Relaxed surfaces of Mg2Sn4Rh2Pd (P3m1)

Miller indices refer to the conventional cell with roughly a = 4.4 Å, c = 10.9 Å. A slab's termination, or an adsorbate's site, needn't be the most stable one. Unless it was free, the lattice is the bulk crystal's, which may come from another functional.

A (0001) slab (2 Mg, 1 Pd, 2 Rh and 4 Sn atoms), relaxed in r2SCAN with the first 3 atoms held:
9
Lattice="4.4206 0 0 -2.2103 3.8283 0 0 0 23.4577" pbc="T T F"
Sn 0 2.552 10.842
Rh 2.21 1.276 11.693
Mg 0 0 12.657
Sn 0 0 7.314
Pd 0 2.552 8.109
Mg 2.21 1.276 9.041
Sn 2.21 1.276 14.367
Rh 0 0 15.352
Sn 0 2.552 16.21

A (0001) slab with H added as an adsorbate (1 H, 6 Mg, 3 Pd, 6 Rh and 12 Sn atoms), relaxed in r2SCAN with the first 18 atoms held:
28
Lattice="0 7.6567 0 -6.6309 3.8283 0 0 0 23.4577" pbc="T T F"
Sn -4.421 2.552 5.998
Sn 0 2.552 5.998
Sn -2.21 6.381 5.998
Rh 0 0 6.855
Rh -2.21 3.828 6.855
Rh -4.421 7.657 6.855
Sn -2.21 1.276 7.841
Sn -4.421 5.104 7.841
Sn 0 5.104 7.841
Mg 0 0 9.55
Mg -2.21 3.828 9.55
Mg -4.421 7.657 9.55
Rh -2.21 1.276 10.515
Rh -4.421 5.104 10.515
Rh 0 5.104 10.515
Sn -4.421 2.552 11.366
Sn 0 2.552 11.366
Sn -2.21 6.381 11.366
Mg -2.161 1.248 13.201
Mg -4.469 5.076 13.201
Mg 0 5.161 13.201
Pd -4.4 2.541 14.079
Pd 0 2.576 14.079
Pd -2.231 6.369 14.078
Sn -2.21 3.828 14.799
Sn -4.421 7.657 14.799
Sn 0 0 14.983
H -0.002 7.656 16.714

A (0001) slab with H added as an adsorbate (1 H, 6 Mg, 3 Pd, 6 Rh and 12 Sn atoms), relaxed in r2SCAN with the first 18 atoms held:
28
Lattice="0 7.6567 0 -6.6309 3.8283 0 0 0 23.4577" pbc="T T F"
Sn 0 0 6.064
Sn -2.21 3.828 6.064
Sn -4.421 7.657 6.064
Pd -4.421 2.552 6.859
Pd 0 2.552 6.859
Pd -2.21 6.381 6.859
Mg -2.21 1.276 7.791
Mg -4.421 5.104 7.791
Mg 0 5.104 7.791
Sn -4.421 2.552 9.592
Sn 0 2.552 9.592
Sn -2.21 6.381 9.592
Rh -2.21 1.276 10.443
Rh -4.421 5.104 10.443
Rh 0 5.104 10.443
Mg 0 0 11.407
Mg -2.21 3.828 11.407
Mg -4.421 7.657 11.407
Sn -4.425 5.126 13.125
Sn -6.604 8.917 13.106
Sn -2.231 8.926 13.125
Rh -2.222 3.839 14.132
Rh -0.015 7.661 14.132
Rh -4.431 7.663 14.265
Sn -0.043 2.538 14.958
Sn -4.43 2.597 14.958
Sn -2.143 6.342 15.035
H -3.867 7.337 15.775

A (0001) slab with CO added as an adsorbate (1 C, 6 Mg, 1 O, 3 Pd, 6 Rh and 12 Sn atoms), relaxed in r2SCAN with the first 18 atoms held:
29
Lattice="0 7.6567 0 -6.6309 3.8283 0 0 0 23.4577" pbc="T T F"
Sn 0 0 6.064
Sn -2.21 3.828 6.064
Sn -4.421 7.657 6.064
Pd -4.421 2.552 6.859
Pd 0 2.552 6.859
Pd -2.21 6.381 6.859
Mg -2.21 1.276 7.791
Mg -4.421 5.104 7.791
Mg 0 5.104 7.791
Sn -4.421 2.552 9.592
Sn 0 2.552 9.592
Sn -2.21 6.381 9.592
Rh -2.21 1.276 10.443
Rh -4.421 5.104 10.443
Rh 0 5.104 10.443
Mg 0 0 11.407
Mg -2.21 3.828 11.407
Mg -4.421 7.657 11.407
Sn -2.157 1.246 13.113
Sn -4.475 5.074 13.113
Sn 0 5.168 13.113
Rh -2.211 3.829 14.123
Rh -4.421 7.658 14.123
Rh -0.001 0.001 14.556
Sn -4.299 2.482 14.967
Sn -0.001 2.697 14.967
Sn -2.334 6.31 14.967
C -0.005 0.007 16.409
O -0.008 0.01 17.562

A (0001) slab (6 Mg, 3 Pd, 6 Rh and 12 Sn atoms), relaxed in r2SCAN with the first 18 atoms held:
27
Lattice="0 7.6567 0 -6.6309 3.8283 0 0 0 23.4577" pbc="T T F"
Sn 0 0 6.064
Sn -2.21 3.828 6.064
Sn -4.421 7.657 6.064
Pd -4.421 2.552 6.859
Pd 0 2.552 6.859
Pd -2.21 6.381 6.859
Mg -2.21 1.276 7.791
Mg -4.421 5.104 7.791
Mg 0 5.104 7.791
Sn -4.421 2.552 9.592
Sn 0 2.552 9.592
Sn -2.21 6.381 9.592
Rh -2.21 1.276 10.443
Rh -4.421 5.104 10.443
Rh 0 5.104 10.443
Mg 0 0 11.407
Mg -2.21 3.828 11.407
Mg -4.421 7.657 11.407
Sn -2.21 1.276 13.128
Sn -4.421 5.104 13.128
Sn 0 5.105 13.128
Rh 0 0 14.108
Rh -2.21 3.828 14.11
Rh -4.421 7.657 14.11
Sn -4.422 2.553 14.988
Sn 0 2.551 14.988
Sn -2.209 6.381 14.988
